Relaxed structures from a DFT study of these cases:
- a Si vacancy near the interface of nitrided SiO2 on 4H-SiC(11-20)
- a Si vacancy with added 4 H near the interface of nitrided SiO2 on 4H-SiC(11-20)

They can include metastable forms and reference structures, such as a clean host or a free molecule. Learned potentials proposed many of the starting structures, and made any amorphous part.

A periodic cell (C68H4N12O60Si106, net moment 2 μB), relaxed in r2SCAN:
250
Lattice="10.6618 0 0 0 10.0772 0 0.2082 1.0451 27.3764" pbc="T T T"
Si 2.647 0.159 0.608
C 2.735 2.118 0.57
Si 0.959 2.865 0.642
Si 8.03 0.385 0.732
Si 9.963 5.372 0.68
Si 6.208 7.8 0.719
C 6.317 9.673 0.711
Si 6.277 2.836 0.784
Si 4.6 5.271 0.784
Si 0.95 7.828 0.775
N 7.863 2.135 0.911
N 0.888 4.629 0.854
N 6.224 4.589 0.899
N 4.636 7.022 0.918
N 10.024 7.122 0.901
N 1.019 9.591 0.859
C 0.053 2.111 2.138
C 8.947 4.65 2.123
C 3.632 9.642 2.137
Si 0.089 0.222 2.179
Si 5.39 0.245 2.21
C 5.36 2.128 2.249
Si 3.595 2.727 2.209
Si 8.923 2.76 2.177
C 3.596 4.624 2.226
Si 1.832 5.256 2.206
Si 7.178 5.265 2.2
C 1.889 7.136 2.224
C 7.219 7.153 2.159
Si 3.66 7.735 2.22
Si 8.995 7.782 2.184
C 8.976 9.683 2.161
Si 2.735 0.199 3.722
Si 8.084 0.228 3.739
C 2.707 2.098 3.734
Si 0.932 2.733 3.728
Si 9.836 5.263 3.726
Si 6.316 7.777 3.747
C 0.954 9.667 3.748
C 6.301 9.669 3.739
C 8.077 2.131 3.751
Si 6.284 2.746 3.767
C 0.949 4.626 3.751
C 6.299 4.64 3.76
Si 4.509 5.254 3.769
C 4.534 7.155 3.779
C 9.847 7.164 3.75
Si 0.975 7.774 3.761
Si 0.077 0.219 5.29
Si 5.41 0.212 5.286
C 0.063 2.113 5.28
C 5.393 2.108 5.292
Si 3.613 2.728 5.283
Si 8.951 2.74 5.289
C 3.619 4.619 5.297
C 8.953 4.629 5.271
Si 1.843 5.253 5.289
Si 7.178 5.258 5.292
C 1.865 7.15 5.294
C 7.195 7.153 5.294
Si 3.642 7.775 5.308
Si 8.971 7.779 5.287
C 3.63 9.663 5.278
C 8.961 9.667 5.281
C 2.728 2.11 6.829
C 8.058 2.112 6.825
Si 0.953 2.737 6.821
Si 6.279 2.728 6.828
C 0.956 4.627 6.826
C 6.285 4.618 6.821
Si 4.511 5.252 6.835
Si 9.846 5.259 6.812
C 9.868 7.153 6.814
Si 0.984 7.777 6.831
Si 6.305 7.77 6.845
C 0.965 9.665 6.836
C 6.295 9.655 6.83
Si 2.741 10.292 6.829
Si 8.069 10.296 6.82
C 4.53 7.149 6.851
C 8.951 4.621 8.347
Si 8.978 7.773 8.34
C 5.384 2.086 8.354
C 10.722 2.115 8.36
Si 3.615 2.735 8.373
Si 8.945 2.737 8.36
C 3.616 4.628 8.369
Si 7.175 5.24 8.351
Si 1.845 5.261 8.363
C 7.213 7.129 8.376
C 1.885 7.156 8.37
Si 3.673 7.777 8.405
C 3.625 9.662 8.381
C 8.956 9.665 8.357
Si 0.069 10.3 8.374
Si 5.404 10.268 8.373
C 2.713 2.127 9.922
C 8.041 2.118 9.892
Si 0.934 2.746 9.904
Si 6.258 2.709 9.885
C 0.944 4.633 9.896
C 6.254 4.58 9.854
Si 4.508 5.262 9.905
Si 9.83 5.261 9.882
C 9.88 7.153 9.857
Si 0.991 7.787 9.896
C 6.303 9.638 9.919
C 0.952 9.677 9.93
Si 2.729 10.305 9.921
Si 8.059 10.309 9.891
C 4.6 7.157 9.97
Si 6.455 7.728 10.005
Si 8.931 7.841 11.309
C 5.373 2.098 11.431
C 10.693 2.136 11.438
Si 8.896 2.734 11.443
C 8.902 4.638 11.415
C 3.618 4.666 11.449
Si 7.1 5.241 11.374
Si 1.831 5.267 11.428
C 1.882 7.175 11.427
C 8.937 9.716 11.429
Si 5.394 10.256 11.442
Si 3.588 2.758 11.469
Si 3.686 7.805 11.489
C 3.6 9.69 11.473
Si 10.713 10.317 11.476
Si 9.802 5.302 12.918
C 9.823 7.189 12.887
Si 0.973 7.805 12.948
C 7.967 2.101 13.015
C 2.642 2.157 13.048
Si 0.862 2.739 13.009
Si 6.218 2.763 12.965
C 0.898 4.644 12.968
C 6.223 4.65 12.968
Si 4.487 5.343 13.006
C 6.239 9.518 13.007
Si 2.686 10.347 13.019
Si 8.011 10.263 12.988
C 4.683 7.279 13.105
C 0.926 9.69 13.08
C 6.085 7.966 13.272
N 7.152 7.261 14
N 2.013 7.125 14.21
N 10.524 2.031 14.317
N 5.206 2.146 14.261
N 3.467 4.658 14.307
Si 7.149 5.468 14.345
Si 8.817 7.868 14.311
N 8.968 9.605 14.32
Si 1.844 5.398 14.399
Si 5.315 10.45 14.395
Si 8.926 2.786 14.505
Si 3.626 2.898 14.467
C 8.911 4.713 14.487
Si 3.576 7.857 14.518
C 3.61 9.715 14.514
Si 10.556 10.349 14.554
H 3.098 10.084 15.412
O 6.318 10.111 15.604
O 6.395 5.107 15.732
O 0.824 5.242 15.691
O 9.425 7.133 15.657
H 8.349 2.316 15.784
Si 9.871 5.55 15.863
O 3.134 2.558 16.001
O 4.124 7.36 15.963
O 0.392 9.914 16.074
O 4.139 4.728 17.111
Si 5.72 5.112 17.183
Si 6.371 10.029 17.186
Si 3.33 3.365 17.413
O 9.476 5.129 17.378
Si 4.608 7.627 17.477
O 7.75 9.346 17.602
O 5.109 9.151 17.67
Si 0.507 9.993 17.707
O 6.403 1.431 17.776
O 5.82 6.601 17.793
O 0.393 1.469 18.11
O 1.892 3.615 18.078
O 6.429 4.024 18.138
O 1.928 9.435 18.247
O 4.229 2.566 18.51
O 3.41 7.349 18.521
O 10.06 9.172 18.574
Si 5.843 2.619 18.683
Si 0.923 2.698 18.997
Si 9.833 5.063 18.954
Si 8.508 9.308 19.021
O 0.399 6.074 19.301
O 10.284 3.571 19.387
Si 2.704 8.537 19.357
O 7.866 8.059 19.818
O 8.583 5.52 19.889
O 8.259 10.629 19.936
O 3.882 9.373 20.072
O 6.343 2.418 20.193
O 1.775 2.201 20.276
O 1.741 7.939 20.513
Si 0.63 6.799 20.738
Si 8.405 6.882 20.771
Si 7.198 1.261 20.943
O 9.873 7.408 21.24
O 6.117 10.213 21.413
Si 4.538 9.832 21.47
Si 2.325 1.871 21.746
O 3.73 1.095 21.846
O 1.018 5.716 21.885
O 7.442 6.633 22.033
O 8.043 1.985 22.123
O 1.166 0.986 22.467
O 4.313 8.629 22.528
O 2.613 3.203 22.626
O 9.678 4.123 22.653
O 6.994 4.232 22.958
Si 8.319 3.291 23.051
Si 10.837 5.17 23.163
Si 6.828 5.811 23.3
O 5.292 6.329 23.551
Si 4.943 7.911 23.829
O 10.167 6.384 23.963
O 6.401 8.548 24.049
Si 1.014 10.855 24.064
Si 2.301 3.412 24.2
O 1.199 4.576 24.257
O 10.124 10.724 24.425
O 1.905 9.604 24.526
O 8.581 2.794 24.578
O 7.682 6.005 24.674
O 1.628 2.077 24.816
O 7.553 10.533 25.031
O 3.596 3.743 25.092
Si 9.096 6.671 25.118
O 4.01 8.241 25.122
O 8.89 8.273 25.061
Si 8.894 1.337 25.198
Si 7.431 8.941 25.203
Si 2.851 9.182 25.766
Si 4.051 3.982 26.623
O 9.547 6.12 26.575
O 6.9 8.39 26.621
O 3.402 10.493 26.615
O 9.185 1.308 26.782
O 5.603 3.46 26.831
H 0.423 3.6 26.785
O 4.122 5.61 26.85
O 1.9 8.365 26.792
H 5.983 11.065 27.199

A periodic cell (C68H4N12O60Si106, charge -1, net moment 1 μB), relaxed in r2SCAN:
250
Lattice="10.6618 0 0 0 10.0772 0 0.2082 1.0451 27.3764" pbc="T T T"
Si 2.623 0.169 0.596
C 2.71 2.132 0.558
Si 0.933 2.881 0.634
Si 8.003 0.402 0.725
Si 9.935 5.387 0.68
Si 6.183 7.819 0.709
C 6.289 9.692 0.697
Si 6.254 2.855 0.782
N 0.861 4.645 0.845
Si 4.574 5.288 0.778
Si 0.923 7.841 0.765
N 0.992 9.605 0.841
N 7.84 2.153 0.902
N 6.199 4.608 0.892
N 4.609 7.04 0.901
N 9.996 7.138 0.89
C 0.026 2.128 2.126
C 8.919 4.669 2.119
C 7.19 7.173 2.145
C 3.604 9.66 2.123
Si 0.062 0.239 2.166
Si 5.362 0.265 2.198
C 5.333 2.148 2.24
Si 3.568 2.746 2.202
Si 8.897 2.778 2.174
C 3.568 4.643 2.215
Si 1.804 5.274 2.2
Si 7.149 5.286 2.197
C 1.86 7.155 2.211
Si 3.631 7.754 2.208
Si 8.965 7.801 2.177
C 8.948 9.702 2.151
Si 2.704 0.22 3.711
Si 8.054 0.25 3.734
C 2.678 2.119 3.721
C 8.048 2.153 3.744
Si 0.902 2.753 3.72
C 0.919 4.646 3.74
Si 9.806 5.285 3.727
C 9.814 7.186 3.742
Si 0.941 7.795 3.749
Si 6.283 7.801 3.731
C 0.923 9.688 3.731
C 6.27 9.693 3.722
Si 6.256 2.769 3.763
C 6.27 4.663 3.754
Si 4.479 5.276 3.763
C 4.501 7.177 3.762
Si 0.044 0.241 5.28
Si 5.379 0.242 5.273
C 5.365 2.138 5.282
C 10.696 2.135 5.267
Si 3.584 2.752 5.276
Si 8.922 2.763 5.29
C 3.588 4.643 5.286
C 8.922 4.653 5.268
Si 1.81 5.274 5.282
Si 7.147 5.286 5.292
C 1.824 7.172 5.274
C 7.158 7.18 5.267
Si 3.603 7.798 5.292
Si 8.932 7.802 5.285
C 3.598 9.687 5.259
C 8.929 9.691 5.271
C 2.701 2.134 6.815
C 8.032 2.14 6.823
Si 0.923 2.757 6.815
Si 6.255 2.764 6.826
C 0.924 4.646 6.813
C 6.259 4.653 6.823
Si 4.482 5.278 6.829
Si 9.811 5.283 6.82
C 4.486 7.175 6.827
C 9.816 7.177 6.814
Si 0.932 7.798 6.81
Si 6.261 7.804 6.812
C 0.931 9.687 6.816
C 6.259 9.691 6.804
Si 2.708 10.316 6.816
Si 8.037 10.322 6.821
C 5.367 2.139 8.347
C 10.695 2.133 8.347
C 1.826 7.171 8.327
C 7.14 7.183 8.336
Si 3.594 2.759 8.365
Si 8.917 2.76 8.374
C 8.919 4.649 8.353
C 3.593 4.65 8.36
Si 1.814 5.276 8.352
Si 7.145 5.291 8.37
Si 3.601 7.798 8.372
Si 8.915 7.799 8.357
C 3.598 9.687 8.354
C 8.925 9.689 8.352
Si 5.378 10.323 8.356
Si 10.699 10.319 8.365
Si 0.911 7.798 9.841
C 2.697 2.131 9.9
C 8.033 2.136 9.912
Si 0.919 2.747 9.896
Si 6.252 2.768 9.896
C 0.917 4.634 9.875
C 6.265 4.652 9.897
Si 4.495 5.274 9.907
Si 9.8 5.279 9.904
C 4.495 7.175 9.928
C 9.816 7.174 9.87
Si 6.272 7.819 9.915
C 0.931 9.685 9.902
C 6.264 9.698 9.874
Si 2.708 10.316 9.906
Si 8.043 10.316 9.912
C 7.264 7.121 11.282
C 1.794 7.168 11.325
C 10.706 2.119 11.433
C 5.362 2.168 11.406
Si 3.591 2.754 11.444
C 3.599 4.639 11.423
Si 1.819 5.255 11.393
Si 3.547 7.822 11.417
C 3.597 9.698 11.448
C 8.94 9.692 11.443
Si 5.413 10.321 11.442
Si 8.916 2.745 11.478
C 8.924 4.634 11.45
Si 7.142 5.295 11.461
Si 8.96 7.807 11.453
Si 10.706 10.302 11.468
C 0.944 4.609 12.949
Si 0.993 7.791 12.876
C 6.28 9.82 12.919
C 2.675 2.125 13.034
C 8.039 2.145 13.048
Si 0.899 2.699 13.002
Si 6.254 2.776 12.982
C 6.256 4.702 13.028
Si 4.451 5.225 13.008
Si 9.845 5.279 12.966
C 9.911 7.163 12.967
Si 2.716 10.329 13.002
Si 8.024 10.269 13.018
C 3.935 7.037 13.114
C 0.968 9.657 13.073
N 2.328 7.019 13.965
N 10.601 1.985 14.319
N 5.247 2.164 14.282
N 3.514 4.542 14.328
N 9.014 9.578 14.349
Si 5.412 10.469 14.333
Si 1.95 5.29 14.35
Si 3.664 2.814 14.481
Si 9.021 2.773 14.537
Si 7.274 5.443 14.505
N 7.4 7.089 14.506
Si 8.896 7.795 14.479
C 3.675 9.762 14.518
C 9.057 4.658 14.56
Si 3.727 7.958 14.633
Si 10.585 10.308 14.552
H 3.186 10.169 15.412
O 6.327 10.122 15.614
O 1.023 5.259 15.688
O 9.855 7.174 15.726
H 8.455 2.263 15.807
O 6.484 4.786 15.796
Si 10.052 5.554 15.879
O 3.15 2.478 16.015
O 4.144 7.376 16.06
O 0.473 9.885 16.074
O 4.194 4.658 17.14
Si 5.792 4.991 17.206
Si 6.472 10.01 17.172
Si 3.374 3.296 17.41
O 9.65 5.08 17.387
Si 4.748 7.577 17.55
O 7.885 9.37 17.565
Si 0.584 9.933 17.698
O 6.483 1.393 17.822
O 5.926 6.504 17.76
O 5.279 9.083 17.751
O 0.485 1.402 18.14
O 1.945 3.575 18.091
O 2.005 9.335 18.214
O 6.436 3.978 18.287
O 4.254 2.466 18.506
O 3.574 7.314 18.631
O 10.148 9.136 18.61
Si 5.86 2.543 18.729
Si 0.995 2.646 19.009
Si 9.939 5.016 18.965
Si 8.584 9.279 19.006
O 0.5 6.026 19.342
O 10.363 3.52 19.425
Si 2.781 8.509 19.374
O 7.923 8.01 19.766
O 8.672 5.479 19.882
O 8.298 10.564 19.972
O 3.899 9.427 20.093
O 1.862 2.155 20.286
O 6.317 2.312 20.251
O 1.806 7.925 20.532
Si 8.46 6.848 20.738
Si 0.69 6.788 20.757
Si 7.231 1.19 20.973
O 9.918 7.39 21.231
Si 4.567 9.818 21.503
O 6.162 10.142 21.481
Si 2.371 1.847 21.768
O 3.778 1.079 21.934
O 1.065 5.725 21.931
O 7.477 6.612 21.997
O 8.082 1.956 22.13
O 1.188 0.978 22.473
O 4.303 8.59 22.527
O 2.621 3.196 22.635
O 9.695 4.127 22.651
O 7.013 4.216 22.93
Si 8.34 3.28 23.035
Si 0.189 5.168 23.177
Si 6.849 5.799 23.264
O 5.312 6.311 23.528
Si 4.94 7.884 23.828
O 10.183 6.384 23.978
O 6.392 8.537 24.048
Si 1.024 10.844 24.067
Si 2.304 3.4 24.207
O 1.192 4.552 24.279
O 10.134 10.722 24.432
O 1.908 9.585 24.519
O 8.593 2.797 24.57
O 7.691 5.995 24.645
O 1.645 2.059 24.824
O 7.556 10.532 25.003
O 3.6 3.747 25.088
Si 9.092 6.669 25.113
O 4.005 8.218 25.123
O 8.88 8.27 25.052
Si 8.894 1.338 25.19
Si 7.423 8.944 25.194
Si 2.848 9.168 25.766
Si 4.034 3.995 26.622
O 9.519 6.125 26.576
O 6.889 8.407 26.614
O 3.388 10.488 26.609
O 9.161 1.316 26.777
O 5.587 3.476 26.826
H 0.4 3.615 26.774
O 4.101 5.624 26.841
O 1.879 8.366 26.786
H 5.958 11.084 27.183

A periodic cell (C68H4N12O60Si106), relaxed in r2SCAN:
250
Lattice="10.6618 0 0 0 10.0772 0 0.2082 1.0451 27.3764" pbc="T T T"
Si 2.623 0.172 0.592
C 2.711 2.134 0.557
Si 0.935 2.884 0.629
Si 8.003 0.405 0.721
Si 9.935 5.389 0.677
Si 6.183 7.821 0.708
C 6.289 9.695 0.697
Si 6.256 2.858 0.779
N 0.861 4.647 0.846
Si 4.575 5.291 0.775
Si 0.922 7.844 0.763
N 0.992 9.608 0.843
N 7.841 2.155 0.903
N 6.199 4.611 0.895
N 4.61 7.043 0.905
N 9.995 7.14 0.894
C 0.027 2.131 2.126
C 8.919 4.672 2.12
C 7.189 7.176 2.15
C 3.604 9.663 2.123
Si 0.061 0.242 2.163
Si 5.361 0.268 2.194
C 5.334 2.151 2.241
Si 3.568 2.748 2.198
Si 8.898 2.781 2.171
C 3.568 4.646 2.216
Si 1.804 5.277 2.197
Si 7.15 5.289 2.195
C 1.859 7.157 2.213
Si 3.63 7.757 2.205
Si 8.965 7.803 2.175
C 8.948 9.705 2.152
Si 2.704 0.223 3.705
Si 8.054 0.253 3.729
C 2.679 2.122 3.722
C 8.049 2.155 3.745
Si 0.903 2.756 3.716
C 0.919 4.649 3.741
Si 9.806 5.287 3.722
C 9.813 7.188 3.745
Si 0.941 7.798 3.745
Si 6.282 7.804 3.73
C 0.923 9.691 3.732
C 6.271 9.696 3.723
Si 6.256 2.772 3.759
C 6.269 4.666 3.757
Si 4.479 5.278 3.759
C 4.501 7.18 3.765
Si 0.044 0.244 5.274
Si 5.378 0.245 5.266
C 5.366 2.14 5.284
C 10.696 2.137 5.269
Si 3.584 2.755 5.271
Si 8.923 2.766 5.285
C 3.588 4.646 5.288
C 8.922 4.656 5.27
Si 1.809 5.276 5.278
Si 7.147 5.288 5.289
C 1.823 7.174 5.277
C 7.157 7.183 5.276
Si 3.602 7.801 5.288
Si 8.931 7.805 5.282
C 3.598 9.69 5.26
C 8.929 9.694 5.272
C 2.702 2.137 6.817
C 8.032 2.143 6.824
Si 0.924 2.76 6.81
Si 6.255 2.768 6.82
C 0.924 4.648 6.815
C 6.259 4.657 6.827
Si 4.481 5.28 6.825
Si 9.811 5.284 6.815
C 4.484 7.177 6.831
C 9.815 7.179 6.819
Si 0.931 7.801 6.806
Si 6.257 7.808 6.812
C 0.931 9.689 6.817
C 6.26 9.694 6.805
Si 2.707 10.32 6.809
Si 8.039 10.326 6.813
C 10.696 2.135 8.349
Si 1.812 5.277 8.348
C 1.822 7.173 8.332
Si 5.377 10.329 8.341
C 5.369 2.145 8.351
Si 3.592 2.763 8.361
Si 8.92 2.763 8.366
C 3.592 4.653 8.363
C 8.919 4.651 8.356
Si 7.145 5.29 8.367
C 7.142 7.184 8.35
Si 3.599 7.801 8.368
Si 8.916 7.803 8.353
C 3.599 9.69 8.355
C 8.927 9.692 8.353
Si 10.702 10.322 8.358
Si 0.912 7.801 9.841
C 2.697 2.131 9.903
C 8.034 2.14 9.914
Si 0.918 2.749 9.892
Si 6.256 2.773 9.891
C 0.915 4.636 9.878
C 6.265 4.662 9.906
Si 4.49 5.275 9.904
Si 9.798 5.277 9.9
C 4.494 7.176 9.934
C 9.808 7.173 9.876
Si 6.262 7.83 9.913
C 0.934 9.686 9.904
C 6.266 9.705 9.867
Si 2.708 10.318 9.898
Si 8.05 10.322 9.901
C 1.793 7.166 11.326
C 7.259 7.156 11.313
C 10.706 2.124 11.436
C 5.365 2.171 11.413
Si 3.581 2.754 11.445
C 3.597 4.637 11.425
Si 1.815 5.252 11.393
Si 3.543 7.815 11.417
C 8.953 9.697 11.439
Si 5.394 10.332 11.398
Si 8.915 2.747 11.47
C 8.919 4.643 11.458
Si 7.136 5.299 11.472
Si 8.976 7.815 11.46
C 3.6 9.694 11.45
Si 10.72 10.308 11.465
Si 1.005 7.792 12.877
C 6.299 9.878 12.898
C 2.675 2.122 13.04
Si 0.898 2.699 13.005
Si 6.251 2.781 12.983
C 0.944 4.607 12.953
C 6.246 4.698 13.028
Si 4.439 5.223 13.011
Si 9.849 5.276 12.971
C 9.925 7.162 12.967
Si 2.719 10.329 13.005
Si 8.078 10.274 13.011
C 8.029 2.143 13.05
C 3.925 7.034 13.12
C 0.975 9.657 13.076
N 2.335 7.016 13.963
N 10.597 1.984 14.321
N 5.25 2.152 14.281
N 3.51 4.537 14.332
N 9.025 9.575 14.345
Si 1.945 5.287 14.358
N 7.398 7.096 14.391
Si 5.403 10.471 14.37
Si 3.658 2.811 14.49
Si 7.27 5.439 14.491
Si 8.909 7.794 14.464
C 3.681 9.753 14.52
Si 9.019 2.77 14.551
C 9.048 4.657 14.562
Si 3.722 7.947 14.65
Si 10.601 10.309 14.566
H 3.198 10.161 15.418
O 6.348 10.076 15.602
O 1.011 5.278 15.688
O 9.807 7.165 15.735
H 8.446 2.256 15.814
O 6.477 4.835 15.793
Si 10.04 5.547 15.897
O 3.162 2.47 16.021
O 4.144 7.371 16.071
O 0.48 9.877 16.076
O 4.193 4.657 17.134
Si 5.788 5.002 17.216
Si 6.474 10.006 17.177
Si 3.377 3.295 17.423
O 9.643 5.07 17.395
Si 4.739 7.582 17.569
O 7.882 9.365 17.57
O 5.267 9.093 17.742
Si 0.587 9.931 17.71
O 6.475 1.409 17.771
O 5.923 6.514 17.769
O 0.481 1.403 18.134
O 1.942 3.57 18.086
O 2.01 9.337 18.217
O 6.444 3.978 18.272
O 4.262 2.47 18.511
O 3.564 7.315 18.64
O 10.147 9.127 18.603
Si 5.871 2.542 18.721
Si 0.995 2.641 19.015
Si 9.936 5.012 18.981
Si 8.585 9.268 19.014
O 0.494 6.026 19.344
O 10.363 3.514 19.428
Si 2.777 8.513 19.39
O 7.919 7.998 19.76
O 8.665 5.472 19.887
O 8.302 10.556 19.97
O 3.904 9.424 20.097
O 6.336 2.3 20.232
O 1.868 2.146 20.281
O 1.794 7.93 20.537
Si 8.452 6.842 20.746
Si 0.684 6.788 20.765
Si 7.239 1.184 20.978
O 9.91 7.39 21.231
Si 4.571 9.817 21.511
O 6.165 10.14 21.48
Si 2.373 1.845 21.771
O 3.784 1.082 21.931
O 1.061 5.723 21.931
O 7.467 6.61 21.999
O 8.085 1.956 22.129
O 1.191 0.974 22.47
O 4.303 8.59 22.531
O 2.619 3.198 22.631
O 9.694 4.125 22.649
O 7.012 4.214 22.929
Si 8.34 3.279 23.038
Si 0.188 5.164 23.181
Si 6.844 5.794 23.269
O 5.308 6.307 23.533
Si 4.94 7.881 23.833
O 10.181 6.382 23.978
O 6.391 8.534 24.051
Si 1.025 10.842 24.066
Si 2.305 3.4 24.205
O 1.192 4.55 24.281
O 10.135 10.722 24.431
O 1.908 9.583 24.519
O 8.593 2.796 24.571
O 7.689 5.992 24.647
O 1.649 2.057 24.822
O 7.557 10.531 25.007
O 3.601 3.748 25.086
Si 9.09 6.668 25.112
O 4.006 8.216 25.128
O 8.881 8.268 25.054
Si 8.895 1.337 25.189
Si 7.425 8.943 25.195
Si 2.848 9.167 25.765
Si 4.036 3.997 26.617
O 9.518 6.124 26.577
O 6.892 8.406 26.618
O 3.387 10.487 26.611
O 9.164 1.317 26.777
O 5.588 3.478 26.827
H 0.398 3.616 26.773
O 4.101 5.625 26.842
O 1.88 8.367 26.789
H 5.958 11.085 27.182
